Relaxed structures: amorphous Ga30As14Ge8Se48

A learned potential made each cell by melting and quenching, and DFT then relaxed it at 0 K.

A cell of the glass, with its volume free (14 As, 30 Ga, 8 Ge and 48 Se atoms), relaxed in r2SCAN+rVV10:
100
Lattice="13.7212 0 0 0 13.7212 0 0 0 13.7212" pbc="T T T"
Ga 10.864 13.055 0.05
Ga 8.031 1.872 0.122
Se 11.739 2.809 0.221
Se 7.071 7.231 0.172
Ga 9.213 5.914 0.337
Ga 4.652 3.167 0.753
Ga 1.924 5.554 0.862
Se 7.05 11.711 0.86
Ga 5.313 13.32 0.989
Se 0.784 9.609 1.134
Ga 3.119 10.285 1.176
Se 2.275 3.231 1.486
Ge 11.37 8.964 1.528
Ga 13.289 3.677 1.78
Se 13.62 5.997 2.017
Ga 5.941 6.36 2.091
Ga 10.349 3.233 2.239
Se 3.556 6.837 2.213
Se 8.985 9.385 2.164
As 10.166 13.499 2.371
As 8.533 1.615 2.508
Se 5.996 4 2.598
Se 9.75 5.549 2.585
Ge 8.423 11.729 2.805
Se 0.604 13.559 2.772
Se 4.57 0.611 2.951
As 4.461 10.341 3.233
Ge 0.504 10.022 3.592
Se 11.889 10.253 3.596
Ga 12.229 0.455 3.697
Se 12.251 2.892 3.845
Ge 3.54 4.642 3.796
Se 6.701 7.765 3.958
Ge 9.232 8.132 4.313
As 3.808 12.462 4.337
As 1.528 7.935 4.499
As 1.293 12.171 4.559
As 7.441 11.585 5.145
As 3.253 9.529 5.292
Se 1.437 3.68 5.592
Se 12.025 6.217 5.712
As 7.931 0.195 5.825
Ga 5.121 8 5.775
Se 9.447 10.377 5.781
Se 11.994 13.094 5.887
Se 5.075 2.304 6.133
Se 4.423 5.795 6.229
Se 8.079 5.234 6.392
Ga 0.092 7.903 6.503
As 10.525 2.65 6.689
As 2.049 0.302 6.979
Ge 10.035 0.311 7.047
Ga 13.466 4.648 7.018
Ge 9.899 6.619 7.022
Ge 2.954 2.509 7.093
Se 4.958 11.849 7.166
Se 13.163 10.061 7.305
Ga 5.982 0.324 7.437
Ga 13.472 0.539 7.518
Se 6.536 8.959 7.541
Ga 8.953 8.857 7.643
Ga 8.986 3.852 8.135
As 12.453 2.699 8.16
Ga 3.052 6.081 8.155
Se 0.665 6.404 8.425
Ga 3.507 12.996 8.662
Se 3.69 3.971 9.123
Se 10.579 5.586 9.128
As 10.323 12.907 9.217
Se 3.445 8.143 9.442
Ga 0.354 10.561 9.388
Se 12.776 12.913 9.523
Se 7.886 2.415 9.61
Se 5.137 0.658 9.676
Se 9.649 9.423 9.807
Ga 5.871 8.589 9.855
Se 7.053 6.441 10.156
Se 2.245 11.75 10.313
Ga 9.934 1.395 10.355
As 11.903 2.894 10.599
Ga 9.437 7.208 10.612
Se 6.282 10.678 10.884
Ga 2.522 3.889 11.229
Ga 13.434 1.124 11.27
Se 13.655 9.157 11.34
Ga 2.103 7.907 11.528
Se 2.021 1.618 11.605
Ga 4.128 10.868 11.77
Se 1.119 5.733 12.154
Ga 6.645 5.438 12.288
Se 9.089 0.218 12.383
Se 10.695 7.022 12.616
Se 8.538 3.99 12.679
Se 4.38 4.837 12.701
Se 3.821 8.748 12.986
Se 5.698 1.451 13.147
Ga 13.287 10.918 13.105
Se 10.908 10.656 13.277
Se 13.264 13.379 13.292
Se 3.364 12.342 13.58

A cell of the glass, with its volume free (14 As, 30 Ga, 8 Ge and 48 Se atoms), relaxed in r2SCAN+rVV10:
100
Lattice="13.7312 0 0 0 13.7312 0 0 0 13.7312" pbc="T T T"
Ge 12.118 6.974 0.24
Se 5.276 12.481 0.172
As 2.842 12.905 0.154
Ge 10.806 0.327 0.306
Se 10.247 5.549 0.27
Ga 5.557 3.079 0.384
Se 8.888 12.208 0.503
Se 6.683 5.267 0.755
As 3.189 2.961 0.946
Se 0.108 0.271 1.129
Se 7.298 1.84 1.63
Ga 7.069 13.144 1.745
Se 9.295 8.729 1.887
Ga 2.945 8.807 1.899
Se 5.259 9.422 2.042
Se 2.957 6.309 2.148
Ga 12.947 9.991 2.06
Se 10.456 1.69 2.334
Se 13.086 7.625 2.279
Ga 9.412 10.985 2.511
Ga 12.728 1.813 2.638
Ge 5.593 6.578 2.7
As 2.94 1.292 2.787
Se 13.683 4.035 2.858
Se 1.581 10.482 3.035
Se 11.677 11.634 3.359
Se 9.934 5.439 3.742
Ga 6.521 2.187 3.899
Se 7.521 11.937 3.869
Ga 9.448 7.853 4.066
Ga 1.555 2.792 4.161
Ga 6.027 9.941 4.222
As 4.733 0.682 4.371
Se 6.206 4.516 4.469
Ge 12.372 5.923 4.515
Se 13.491 1.372 5.09
Se 7.263 8.058 5.136
Se 8.598 1.843 5.202
Ga 8.517 4.302 5.316
Ga 1.891 9.795 5.351
Ge 3.742 6.109 5.465
Se 1.43 7.407 5.645
Se 11.245 8.417 5.628
Ga 11.804 10.798 5.658
Se 4.238 10.342 5.966
Se 2.578 3.915 6.104
Ga 4.208 2.065 6.293
Se 0.334 11.181 6.677
Se 10.188 12.076 6.797
Ga 0.696 13.656 6.757
Se 12.449 4.892 6.873
Se 6.606 12.908 6.96
Se 3.014 0.18 7.437
Ga 7.615 1.247 7.366
Se 8.619 4.79 7.624
Ga 0.118 6.757 7.651
Ga 7.685 7.225 7.717
Se 4.846 6.445 7.786
Se 5.835 2.87 7.913
Ga 4.654 8.9 7.934
Ga 10.719 5.827 8.282
Ga 11.164 13.449 8.418
Se 13.236 0.984 8.627
As 10.403 8.276 8.627
As 12.856 8.785 8.644
Se 9.577 1.615 8.743
Se 6.844 9.733 8.727
Ga 6.26 12.103 9.117
Se 1.302 5.219 9.194
Se 2.813 9.005 9.378
As 2.796 1.012 9.773
Ga 3.191 6.675 9.801
Ge 4.408 3.057 10.039
Se 11.306 4.683 10.392
As 4.29 12.977 10.412
Se 0.956 11.59 10.609
Se 7.486 5.955 10.735
Se 11.271 12.55 10.716
Ga 9.482 0.5 10.896
Ga 13.371 5.943 10.875
As 0.002 8.325 10.851
Ga 7.436 8.513 10.86
Se 7.75 12.479 11.024
Ga 13.519 13.643 10.969
As 9.949 8.438 11.083
Ga 9.768 6.08 11.724
Se 6.235 2.442 11.766
As 3.764 5.357 11.833
As 2.982 11.43 11.822
Ga 5.932 0.063 11.961
Ge 11.999 8.893 12.404
Ga 5.832 6.463 12.542
Se 5.885 8.844 12.546
Se 9.639 2.011 12.627
As 2.737 1.409 12.774
As 0.254 1.576 12.834
Se 0.152 5.336 13.24
Se 2.14 8.862 13.381
Ge 2.344 6.509 13.479
Se 12.421 10.852 13.623

A cell of the glass, with its volume free (14 As, 30 Ga, 8 Ge and 48 Se atoms), relaxed in r2SCAN+rVV10:
100
Lattice="13.8356 0 0 0 13.8356 0 0 0 13.8356" pbc="T T T"
Se 6.4 12.792 0.134
Se 5.959 5.484 0.198
Ge 1.645 1.319 0.501
Se 0.526 12.003 0.55
As 10.335 12.978 0.515
Ga 8.363 5.857 0.552
Se 2.153 3.863 0.694
Se 9.084 3.607 1.138
Se 5.018 9.42 1.063
Ga 4.35 7.14 1.185
Se 12.53 5.853 1.38
Se 5.241 2.395 1.649
Ga 7.329 9.094 1.564
Se 12.431 2.25 2.049
As 11.682 9.329 2.053
Ga 0.235 4.121 2.189
Ge 10.272 11.347 2.322
Se 8.503 7.263 2.431
Ge 13.623 10.832 2.508
Ga 6.962 12.986 2.459
Ga 11.017 4.204 2.56
Ga 7.36 2.805 2.747
Se 1.352 9.029 2.747
Ga 3.499 10.787 2.99
Se 3.346 6.158 3.098
Se 8.026 10.838 3.1
Se 8.483 0.754 3.404
Se 1.929 0.892 3.688
Se 5.039 13.079 3.921
Ge 4.24 1.652 4.012
As 13.164 12.779 4.03
Se 6.579 4.524 4.144
As 0.007 7.514 4.21
Se 0.759 4.534 4.476
Se 10.882 12.155 4.493
Se 10.624 5.202 4.652
Se 5.091 9.277 4.675
Se 12.117 8.975 5.04
Ga 3.583 7.495 5.089
Ga 1.065 2.369 5.358
Ge 6.824 0.217 5.544
Se 12.482 1.694 5.721
As 0.954 12.11 5.863
Ga 7.244 3.805 6.236
Se 1.386 7.832 6.194
Ga 11.019 3.556 6.287
Se 7.565 11.919 6.353
Se 8.999 2.066 6.465
Ga 13.707 10.011 6.582
Ga 5.558 10.658 6.604
Se 4.491 5.835 6.863
As 4.69 1.299 7.118
As 2.547 2.711 7.375
Se 8.31 5.746 7.455
As 3.68 11.754 7.627
Se 10.403 12.679 7.675
Ga 12.067 0.491 7.805
Se 6.981 9.074 7.903
As 0.403 13.333 8.001
As 5.975 3.096 8.201
Ga 6.206 6.815 8.264
Ge 2.534 5.208 8.422
As 11.267 4.369 8.622
As 8.161 2.066 8.775
Se 13.186 9.534 8.846
As 5.011 13.407 8.868
Ge 1.592 1.403 9.149
As 8.927 4.392 9.373
Se 2.696 8.074 9.439
Se 11.577 2.19 9.642
Ga 3.456 10.354 9.559
Ga 0.1 11.592 9.682
Ga 10.32 11.641 9.8
Se 9.82 9.198 10.012
Ga 7.408 10.018 10.147
Ga 3.114 13.802 10.412
Ga 0.014 2.707 10.551
Se 8.103 12.387 10.64
Se 6.339 6.566 10.684
Se 3.431 4.054 10.787
Se 12.128 12.629 11.035
Se 2.029 11.656 11.122
Se 13.693 5.117 11.245
Ga 4.275 7.843 11.178
Se 5.237 10.112 11.289
Ga 5.641 4.48 11.787
Se 7.028 2.538 11.867
Ga 1.973 5.098 12.447
Se 9.875 6.156 12.436
Ga 10.164 8.571 12.373
Se 13.725 1.334 12.536
Se 3.502 0.579 12.741
Ga 8.535 11.995 13.027
Ga 11.955 4.662 13.099
Se 2.787 7.327 13.073
Se 8.114 9.564 13.132
Ga 12.217 11.818 13.325
Ga 5.703 1.274 13.416
Se 12.195 9.339 13.392
Ge 11.5 2.161 13.474

A cell of the glass, with its volume free (14 As, 30 Ga, 8 Ge and 48 Se atoms), relaxed in r2SCAN+rVV10:
100
Lattice="13.8057 0 0 0 13.8057 0 0 0 13.8057" pbc="T T T"
Se 3.452 7.925 0.084
Ga 12.786 8.656 0.608
Se 12.001 11.044 0.583
Ga 9.929 9.803 0.83
As 6.568 10.96 0.806
Ga 5.531 8.717 0.888
As 12.226 0.619 1.112
As 0.728 1.625 1.382
Se 5.523 3.862 1.427
Se 10.819 7.47 1.371
Se 2.956 11.887 1.637
Se 8.577 0.688 1.901
Ge 6.929 5.635 1.969
As 11.416 2.649 2.199
Se 0.643 8.826 2.366
Se 8.345 10.492 2.388
As 5.747 0.657 2.644
Ge 5.146 12.07 2.551
As 13.718 3.518 2.73
Ga 12.978 10.757 2.768
Ga 1.951 13.657 2.829
Se 2.632 5.635 3.022
Ga 8.952 2.615 3.214
Se 8.855 5.016 3.164
Se 6.117 7.619 3.155
Ga 4.206 3.731 3.445
As 3.619 1.357 3.794
Se 13.597 12.771 3.894
Se 11.476 9.757 4.436
Ga 4.435 6.49 4.531
Ge 0.363 2.01 4.729
As 5.125 10.885 4.711
Ge 13.674 8.505 4.901
Ga 6.436 0.313 5.038
Ga 1.556 5.683 5.182
Se 12.961 6.042 5.15
Se 5.364 4.493 5.391
As 7.253 11.824 5.366
Se 8.475 1.735 5.493
Se 11.815 2.637 5.547
Ga 12.638 11.422 5.829
Se 3.433 12.313 5.784
Se 8.593 8.386 6.034
As 4.182 0.744 6.118
Se 2.877 7.595 6.096
Se 1.659 3.602 6.327
Se 10.701 12.712 6.488
Ga 13.125 4.204 6.92
Ge 7.595 6.365 7.094
Ga 11.719 0.98 7.254
Se 0.331 10.351 7.27
Se 9.927 4.988 7.423
Ga 8.736 2.817 7.725
Ga 6.768 11.651 7.717
Se 0.183 0.423 7.765
Se 5.209 9.672 7.885
Ga 9.098 8.974 8.224
Ga 3.686 7.749 8.513
Se 6.713 3.519 8.682
Se 5.941 13.591 8.825
Se 11.394 8.277 8.858
Ga 0.345 12.035 8.936
Ga 10.306 12.598 8.923
Se 10.237 1.309 9.157
Se 3.061 2.656 9.252
As 12.843 3.873 9.29
Se 8.516 11.057 9.335
Se 2.656 12.732 9.299
Ga 0.701 2.09 9.517
As 0.46 5.875 9.516
Ga 9.965 6.295 9.495
Se 7.804 7.343 9.534
Ga 3.936 10.681 9.623
Se 4.657 6.016 9.705
Se 2.168 8.982 9.931
Ga 2.604 4.939 10.197
Se 12.128 11.909 10.458
Ge 6.638 2.592 10.852
Ga 11.56 9.509 10.956
Ge 6.492 0.159 11.133
Ge 4.25 2.463 11.42
Se 10.694 5.465 11.635
Se 5.175 10.706 11.646
Se 0.501 1.035 11.678
Ga 13.182 6.046 11.669
Ga 2.507 13.162 11.721
Se 13.426 8.453 12.131
Se 8.528 13.246 12.128
Se 9.433 9.393 12.219
Ga 3.136 9.68 12.33
Se 7.941 3.461 12.577
Se 3.077 4.185 12.593
Se 1.329 11.276 12.554
As 4.505 0.393 12.67
Ga 1.02 2.978 13.119
Ga 9.602 7.097 13.095
Ga 9.024 1.469 13.433
As 11.354 2.427 13.544
Se 7.225 6.816 13.649
Se 13.728 5.039 13.721

A cell of the glass, with its volume free (14 As, 30 Ga, 8 Ge and 48 Se atoms), relaxed in r2SCAN+rVV10:
100
Lattice="13.7542 0 0 0 13.7542 0 0 0 13.7542" pbc="T T T"
As 2.517 5.595 0.111
Ge 7.704 11.135 0.079
Se 3.308 12.491 0.051
As 2.731 3.17 0.538
Se 9.467 12.586 0.507
Ga 4.331 10.423 1.003
Se 12.809 11.61 1.11
Ge 4.451 6.604 1.267
Ga 0.734 9.864 1.379
Se 11.369 1.473 1.522
Ga 12.138 3.844 1.473
Ga 11.446 7.359 1.456
Se 6.152 4.842 1.552
Se 6.147 1.247 1.733
Se 10.257 5.308 1.935
Ga 10.554 11.082 2.012
Se 9.745 8.854 2.073
Se 6.381 11.024 2.154
Ga 4.467 3.116 2.262
Ga 1.565 5.987 2.347
Se 13.605 7.893 2.522
Ga 12.957 13.58 2.516
Se 1.493 0.503 2.622
Se 2.676 10.222 2.804
Ga 6.217 13.14 3.261
Se 0.02 4.316 3.389
Se 3.547 6.836 3.467
Ga 10.243 1.292 3.706
Ga 2.469 12.377 3.985
Ga 1.394 2.423 4.175
As 10.112 11.65 4.389
Se 8.435 13.481 4.36
Se 3.671 3.037 4.508
Se 7.077 6.62 4.579
Se 10.113 3.407 4.676
Se 11.839 13.369 4.686
Se 4.544 13.06 4.915
Ga 5.941 4.301 5.214
Se 10.865 6.612 5.221
Se 7.238 10.337 5.201
Se 1.032 11.477 5.666
As 11.359 8.871 5.868
Se 0.07 1.765 6.132
Ga 6.228 8.325 6.053
As 13.713 8.246 6.217
Ga 8.724 6.457 6.321
Se 6.713 1.867 6.368
Ga 8.95 2.754 6.595
Se 3.943 8.225 6.851
Ga 0.934 13.405 7.027
Se 1.39 5.105 7.062
Ge 12.716 6.168 7.322
Ga 8.269 10.418 7.297
Se 9.938 0.758 7.632
Ge 4.084 11.455 7.624
Se 3.22 0.104 7.686
Se 4.935 4.773 7.808
Se 7.822 8.062 7.962
Ga 0.973 2.938 8.13
Se 8.955 4.708 8.075
Se 10.283 11.233 8.231
Ga 7.558 0.688 8.269
As 11.148 9.006 8.403
As 13.632 9.427 8.423
Se 6.624 12.123 8.385
As 4.442 6.946 8.826
Se 13.324 13.046 9.04
Ge 2.051 6.173 9.18
Se 12.544 3.308 9.297
Ga 6.785 4.28 9.283
Ga 11.632 1.021 9.443
As 2.775 1.855 9.405
As 13.717 7.333 9.716
Se 6.92 2.001 10.18
Se 3.931 10.481 10.216
Ga 1.302 0.224 10.618
Ga 6.178 11.245 10.62
Se 2.201 4.36 10.719
Se 7.514 9.206 10.915
Ge 9.367 2.774 10.967
Ga 9.966 8.646 11.049
Se 6.494 5.613 11.304
Se 10.445 0.651 11.427
Ga 13.729 3.373 11.432
As 10.31 6.247 11.461
Ga 2.358 11.887 11.546
Se 11.596 10.239 11.655
Ga 13.347 8.59 11.807
Se 6.838 12.922 12.239
Se 0.306 1.28 12.49
Se 4.349 2.462 12.531
Se 1.54 9.591 12.827
Ga 6.353 3.915 12.988
As 12.146 6.793 12.951
Se 8.597 3.099 13.342
As 13.368 4.771 13.36
Ge 7.565 8.613 13.397
Ga 5.082 0.32 13.522
Ge 8.757 5.791 13.462
As 5.006 8.456 13.458

A cell of the glass, with its volume free (14 As, 30 Ga, 8 Ge and 48 Se atoms), relaxed in r2SCAN+rVV10:
100
Lattice="13.7029 0 0 0 13.7029 0 0 0 13.7029" pbc="T T T"
Se 8.201 8.781 0.025
Ga 3.316 1.818 0.075
Ge 6.341 3.604 0.133
Se 1.906 6.837 0.207
As 9.496 4.196 0.423
Se 0.946 2.579 0.699
Se 4.371 10.158 0.696
Se 5.306 6.291 1.129
Se 7.889 11.915 1.265
Ga 3.699 7.93 1.459
Ga 7.324 7.412 1.72
Ga 6.678 0.392 1.909
Se 11.814 13.103 1.876
Se 4.539 1.995 2.173
Se 1.734 12.817 2.206
Ga 13.24 1.448 2.448
Ga 6.057 10.76 2.377
As 8.739 5.531 2.458
Ge 0.718 6.873 2.492
Se 13.651 9.766 2.677
Ga 9.462 12.784 2.933
Se 8.669 1.376 2.989
As 6.749 4.253 3.026
Se 10.276 8.448 3.146
Se 11.708 3.326 3.186
Ga 3.501 0.146 3.355
Se 1.691 4.412 3.482
Se 2.738 7.88 3.716
Se 6.581 8.864 3.724
Se 5.555 12.676 3.781
Ga 1.202 11.328 4.009
Ge 12.341 8.766 4.361
Ge 0.463 1.133 4.743
Ga 8.742 9.613 4.666
Ga 7.555 2.748 4.765
Ga 13.361 4.443 4.775
Ge 9.527 6.438 4.753
Ga 3.154 5.732 4.931
Se 9.686 11.747 5.02
Ge 10.969 1.895 5.232
Se 5.5 5.164 5.196
As 12.077 6.494 5.319
Se 2.743 1.164 5.519
Se 13.36 12.737 5.597
As 2.921 10.777 5.654
Se 9.361 3.667 6.217
Se 6.04 1.649 6.261
Se 13.176 2.638 6.431
As 12.572 9.849 6.546
Se 8.363 8.203 6.616
Ga 1.944 12.727 6.65
Se 1.599 5.866 6.833
As 1.352 9.265 6.794
As 7.498 13.534 6.891
Se 5.732 12.003 7.437
Ge 4.843 5.479 7.603
As 12.327 7.59 7.555
As 4.525 8.068 7.922
Ga 10.088 8.376 8.3
Se 9.183 10.972 8.409
Ga 8.606 3.254 8.584
Se 3.263 3.808 8.796
Se 11.456 0.306 8.922
Ga 1.276 10.293 9.037
Ga 6.825 10.579 9.063
Se 1.868 12.758 9.087
As 7.968 0.852 9.178
As 6.637 8.135 9.22
Se 6.817 4.742 9.266
Ga 1.992 5.911 9.287
Se 10.751 4.24 9.406
Se 12.578 10.517 9.596
Se 5.635 0.945 9.814
Ga 9.608 12.711 9.968
Ga 13.297 12.796 9.984
Ge 3.546 7.639 10.104
Ga 11.825 2.303 10.29
Se 0.485 2.477 10.341
Ga 5.08 3.291 10.275
As 9.624 7.92 10.65
Se 13.655 6.175 10.78
Se 2.285 9.484 11.114
Ga 11.105 6.062 11.192
As 5.604 7.343 11.372
Se 6.384 11.36 11.38
Ga 11.186 9.595 11.481
Ga 5.648 13.578 12.048
Ga 0.556 8.029 12.209
Se 9.898 11.718 12.156
Se 7.969 4.828 12.41
Se 0.066 12.847 12.37
Ga 13.679 1.617 12.46
Se 4.15 3.773 12.466
Se 11.182 1.834 12.633
Ga 6.08 9.3 12.749
Se 3.387 13.459 12.665
Ga 11.5 13.184 13.159
Se 7.233 1.184 13.276
Se 12.556 9.195 13.336
Se 11.445 5.438 13.478
